Relaxed structures: Zn5STe4

In Zn5STe4, one Zn atom in 25 (next to 4 Te) was replaced by Ga, In or Sb. All runs used one cell of 50 atoms, in which the atoms and the lattice relaxed.

Zn5STe4 (Cm), relaxed in r2SCAN:
{"group": "Cm", "cell": {"a": 7.291, "b": 21.162, "c": 4.226, "beta": 125.41}, "sites": [["S", "2a", 0.2095, 0, 0.7096], ["Te", "4b", 0.2099, 0.1954, 0.7099], ["Te", "4b", 0.2121, 0.4047, 0.712], ["Zn", "2a", 0.0006, 0, 0.0008], ["Zn", "4b", 0.448, 0.0888, 0.9479], ["Zn", "4b", 0.45, 0.2994, 0.95]]}

Zn5STe4 (Cm), relaxed in PBEsol:
{"group": "Cm", "cell": {"a": 7.234, "b": 20.998, "c": 4.192, "beta": 125.4}, "sites": [["S", "2a", 0.2087, 0, 0.7086], ["Te", "4b", 0.2101, 0.1951, 0.7101], ["Te", "4b", 0.2123, 0.4047, 0.7123], ["Zn", "2a", 0.0015, 0, 0.0014], ["Zn", "4b", 0.4481, 0.0886, 0.9482], ["Zn", "4b", 0.4495, 0.2992, 0.9495]]}

Ga substituting for Zn (next to 4 Te) in Zn5STe4 (Cm), 1 in 25, relaxed in r2SCAN:
50
Lattice="8.4696 -0.0022 5.9468 4.2439 0.0051 -11.9065 -6.3564 10.6194 2.9754" pbc="T T T"
Zn 4.243 0.009 -11.886
Te 4.247 1.934 -7.718
Te 0.008 6.475 -7.682
Ga 4.225 4.253 -6.289
Zn 0.003 8.742 -6.267
Te 2.074 4.143 -4.661
Te 6.391 4.145 -4.68
Te -2.113 8.59 -4.693
Te 2.12 8.6 -4.699
Zn 2.119 1.854 -3.26
Zn 6.351 1.861 -3.272
Zn 10.569 1.882 -3.315
Zn 2.121 6.384 -3.265
Zn 6.351 6.381 -3.275
Zn 2.115 10.615 -2.97
Zn -2.117 10.585 -2.943
Te -0.001 2.022 -1.706
Te 4.238 2.024 -1.709
Te 8.476 2.025 -1.716
Te -0.001 6.471 -1.728
Te 4.239 6.471 -1.728
S -4.234 10.618 -1.727
S -0.001 10.615 -1.728
S 4.228 10.618 -1.742
Zn 0.003 4.262 -0.305
Zn 4.233 4.263 -0.299
Zn 8.454 4.263 -0.317
Zn -4.236 8.735 -0.309
Zn 0.001 8.727 -0.312
Zn 4.237 8.743 -0.317
Zn 8.472 0.003 0.009
S 6.357 0.023 1.245
Te -2.112 4.151 1.249
Te 2.115 4.152 1.248
Te 6.351 4.154 1.242
Te -2.119 8.6 1.254
Te 2.123 8.605 1.252
Zn 2.149 1.88 2.641
Zn 6.355 1.901 2.663
Zn -2.135 6.368 2.658
Zn 2.141 6.369 2.653
Zn 6.354 6.358 2.666
Zn -2.114 10.612 2.986
Te 4.237 2.02 4.24
Te 4.237 6.469 4.221
Te 0.005 6.554 4.18
S -4.225 10.613 4.215
Zn 4.247 4.259 5.635
Zn -0.002 8.785 5.656
Te 2.117 8.6 7.212

Ga substituting for Zn (next to 4 Te) in Zn5STe4 (Cm), 1 in 25, relaxed in PBEsol:
50
Lattice="8.41 -0.0009 5.9028 4.2165 0.0025 -11.822 -6.3129 10.5237 2.9575" pbc="T T T"
Zn 4.215 0.01 -11.792
Te 4.219 1.933 -7.658
Te 0.006 6.423 -7.627
Ga 4.201 4.213 -6.228
Zn 0.001 8.669 -6.219
S 10.513 0.002 -4.687
Te -2.099 8.525 -4.658
Te 2.103 8.521 -4.665
Te 2.06 4.1 -4.633
Te 6.355 4.103 -4.649
Zn 10.492 1.867 -3.289
Zn 6.305 6.324 -3.254
Zn 2.108 1.831 -3.235
Zn 6.304 1.836 -3.248
Zn 2.109 6.324 -3.243
Zn -2.102 10.498 -2.906
Zn 2.103 10.517 -2.936
Te 0 2.003 -1.699
Te 4.21 2.003 -1.695
Te 8.414 2.004 -1.705
Te 0 6.418 -1.721
Te 4.21 6.419 -1.714
S -4.204 10.522 -1.718
S 0.001 10.518 -1.719
Zn 0.001 4.226 -0.31
Zn 4.207 4.227 -0.3
Zn 8.39 4.227 -0.323
Zn -4.204 8.66 -0.301
Zn 0.001 8.651 -0.307
Zn 4.205 8.67 -0.31
S 2.114 -0.001 1.227
S 6.312 0.011 1.232
Te -2.099 4.107 1.235
Te 2.1 4.109 1.231
Te 6.309 4.111 1.234
Te 2.105 8.524 1.248
Te -2.101 8.518 1.251
Zn 2.136 1.866 2.624
Zn 6.31 1.873 2.642
Zn -2.126 6.3 2.64
Zn 2.128 6.301 2.632
Zn 6.31 6.305 2.641
Zn -2.1 10.513 2.978
Zn 2.098 10.522 2.975
Te 4.21 1.999 4.208
Te 4.21 6.421 4.188
Te 0.004 6.479 4.154
Zn 4.22 4.224 5.583
Zn -0.003 8.698 5.625
Te 2.104 8.527 7.161

In substituting for Zn (next to 4 Te) in Zn5STe4 (Cm), 1 in 25, relaxed in r2SCAN:
50
Lattice="8.5029 -0.0039 5.9651 4.2493 0.008 -11.9273 -6.376 10.6468 2.974" pbc="T T T"
Zn -2.128 10.653 -8.928
Te 4.251 1.834 -7.798
Te 0.015 6.501 -7.685
In 4.25 4.282 -6.323
Zn 0.003 8.772 -6.273
Te -2.126 8.588 -4.708
Te 2.122 8.624 -4.707
Te 1.987 4.152 -4.607
Te 6.511 4.154 -4.606
Zn 10.581 1.874 -3.337
Zn 2.113 6.417 -3.252
Zn 2.115 1.837 -3.245
Zn 6.382 1.841 -3.247
Zn 6.386 6.416 -3.25
Zn 2.112 10.64 -2.977
Zn -2.126 10.577 -2.946
S 4.23 10.636 -1.759
Te -0.01 2.02 -1.7
Te 4.249 2.029 -1.71
Te 8.512 2.025 -1.7
Te -0.014 6.491 -1.722
Te 4.249 6.487 -1.732
S -4.25 10.643 -1.736
S -0.006 10.641 -1.732
Zn 0.016 4.27 -0.307
Zn 4.237 4.274 -0.302
Zn 8.453 4.275 -0.312
Zn -0.002 8.751 -0.311
Zn 4.258 8.768 -0.324
Zn 8.505 0.001 0.025
Te 6.351 4.162 1.247
Te -2.139 8.638 1.235
Te 2.139 8.643 1.238
S 6.38 0.041 1.255
Te -2.099 4.161 1.25
Te 2.124 4.163 1.253
Zn 2.178 1.873 2.629
Zn -2.166 6.402 2.628
Zn 2.174 6.404 2.629
Zn 6.376 1.914 2.678
Zn 6.375 6.362 2.68
Zn -2.114 10.64 2.99
Te 0.003 6.69 4.098
Te 4.249 6.481 4.231
S -4.227 10.629 4.21
Te 4.251 2.025 4.254
Zn 4.298 4.267 5.65
Zn 4.243 8.754 5.642
Zn 0.003 8.844 5.68
Te 2.128 8.618 7.226

In substituting for Zn (next to 4 Te) in Zn5STe4 (Cm), 1 in 25, relaxed in PBEsol:
50
Lattice="8.4396 -0.0027 5.9204 4.2198 0.0057 -11.8408 -6.3296 10.5531 2.9551" pbc="T T T"
Zn 4.218 0.007 -11.808
Te 4.222 1.835 -7.729
Te 0.013 6.45 -7.629
In 4.218 4.246 -6.254
Zn 0.001 8.701 -6.226
Te -2.11 8.524 -4.674
Te 2.106 8.548 -4.673
Te 1.967 4.109 -4.572
Te 6.471 4.112 -4.574
Zn 10.502 1.86 -3.309
Zn 2.103 1.813 -3.22
Zn 6.332 1.817 -3.225
Zn 2.101 6.362 -3.229
Zn 6.336 6.362 -3.229
Zn -2.108 10.488 -2.909
Zn 2.102 10.545 -2.945
Te -0.01 2.002 -1.691
Te 4.219 2.009 -1.696
Te 8.447 2.005 -1.69
Te -0.014 6.44 -1.713
Te 4.219 6.436 -1.718
S -4.218 10.549 -1.727
S -0.003 10.545 -1.723
S 4.203 10.546 -1.746
Zn 0.015 4.236 -0.313
Zn 4.209 4.238 -0.304
Zn 8.386 4.24 -0.321
Zn -4.226 8.685 -0.315
Zn -0.002 8.677 -0.305
Zn 4.224 8.696 -0.318
S 6.332 0.03 1.24
Te -2.085 4.118 1.235
Te 2.107 4.12 1.237
Te 6.306 4.12 1.237
Te -2.121 8.559 1.234
Te 2.12 8.564 1.234
Zn 2.162 1.86 2.612
Zn -2.155 6.334 2.609
Zn 2.162 6.337 2.609
Zn 6.329 1.888 2.656
Zn 6.329 6.309 2.653
Zn -2.099 10.545 2.979
Zn 2.112 10.55 2.987
Te 0.003 6.614 4.073
Te 4.221 2.004 4.221
Te 4.222 6.434 4.198
S -4.202 10.541 4.178
Zn 4.268 4.233 5.595
Zn 0.002 8.758 5.643
Te 2.113 8.547 7.174

Sb substituting for Zn (next to 4 Te) in Zn5STe4 (Cm), 1 in 25, spin-polarized, relaxed in r2SCAN:
50
Lattice="8.4535 -0.0094 5.9421 4.2473 0.0152 -11.9133 -6.3521 10.7079 2.9714" pbc="T T T"
Zn -2.082 10.701 -8.927
Te 4.289 1.647 -7.819
Te 0.041 6.517 -7.685
Sb 3.607 4.319 -6.813
Zn 0.018 8.793 -6.286
Te 6.261 4.171 -4.756
Te -2.083 8.578 -4.679
Te 2.13 8.679 -4.705
Te 1.933 4.172 -4.47
Zn 10.573 1.846 -3.354
Zn 6.385 1.965 -3.314
Zn 6.375 6.337 -3.31
Zn 2.143 1.802 -3.198
Zn 2.145 6.496 -3.21
Zn 2.099 10.701 -3.002
Zn -2.074 10.558 -2.909
S 4.224 10.672 -1.794
Te 0.012 2.03 -1.664
Te 4.272 2.049 -1.695
Te 8.499 2.063 -1.718
Te 0.013 6.531 -1.684
Te 4.276 6.519 -1.716
S -4.22 10.702 -1.729
S 0.021 10.71 -1.704
Zn -0.002 4.296 -0.276
Zn 4.186 4.3 -0.294
Zn 8.422 4.301 -0.295
Zn 0.022 8.817 -0.293
Zn 4.276 8.816 -0.346
Zn 4.271 0.003 -0.007
Zn 8.475 0.029 -0.019
Te 6.302 4.187 1.249
Te -2.133 8.716 1.215
Te 2.176 8.709 1.226
S 6.374 0.097 1.255
Te -2.103 4.189 1.29
Te 2.1 4.189 1.293
Zn 2.212 1.861 2.627
Zn -2.116 6.478 2.629
Zn 2.212 6.463 2.629
Zn 6.357 1.958 2.684
Zn 6.356 6.361 2.7
Te 0.057 6.957 4.032
S -4.185 10.672 4.204
Te 4.25 2.049 4.271
Te 4.249 6.496 4.26
Zn 4.2 8.799 5.613
Zn 4.181 4.284 5.729
Zn 0.029 8.988 5.706
Te 2.128 8.638 7.243

Sb substituting for Zn (next to 4 Te) in Zn5STe4 (Cm), 1 in 25, spin-polarized, relaxed in PBEsol:
50
Lattice="8.3737 -0.0071 5.8909 4.2183 0.0123 -11.8264 -6.2969 10.612 2.9565" pbc="T T T"
Zn -2.056 10.604 -8.843
Te 4.269 1.64 -7.755
Te 0.041 6.457 -7.632
Sb 3.501 4.285 -6.794
Zn 0.017 8.716 -6.243
Te 6.137 4.13 -4.779
Te 2.112 8.599 -4.673
S 6.325 0.004 -4.643
Te -2.058 8.515 -4.637
Te 1.912 4.128 -4.402
Zn 10.486 1.827 -3.33
Zn 6.328 1.962 -3.31
Zn 6.317 6.262 -3.311
Zn 2.134 1.771 -3.166
Zn 2.138 6.442 -3.18
Zn 2.081 10.603 -2.975
Zn -2.051 10.469 -2.865
S 4.189 10.579 -1.784
Te 4.249 2.027 -1.681
Te 8.423 2.049 -1.717
Te 0.018 6.481 -1.668
Te 4.255 6.469 -1.7
S -4.179 10.606 -1.716
Te 0.016 2.01 -1.649
Zn -0.015 4.261 -0.279
Zn 4.149 4.263 -0.301
Zn 8.367 4.264 -0.3
Zn 0.022 8.742 -0.281
Zn 4.24 8.747 -0.341
Zn 8.395 0.031 -0.022
S 6.319 0.091 1.24
Te 6.252 4.147 1.229
Te -2.109 8.628 1.222
Te 2.158 8.627 1.224
Te -2.098 4.143 1.286
Te 2.077 4.145 1.274
Zn 2.201 1.849 2.604
Zn -2.087 6.401 2.629
Zn 2.212 6.391 2.601
Zn 6.303 1.941 2.657
Zn 6.306 6.305 2.667
Zn -2.059 10.609 2.956
Te 0.078 6.891 4.009
Te 4.217 2.035 4.24
Te 4.223 6.442 4.231
S -4.15 10.581 4.176
Zn 4.165 8.726 5.572
Zn 4.116 4.25 5.686
Zn 0.03 8.91 5.678
Te 2.114 8.561 7.196
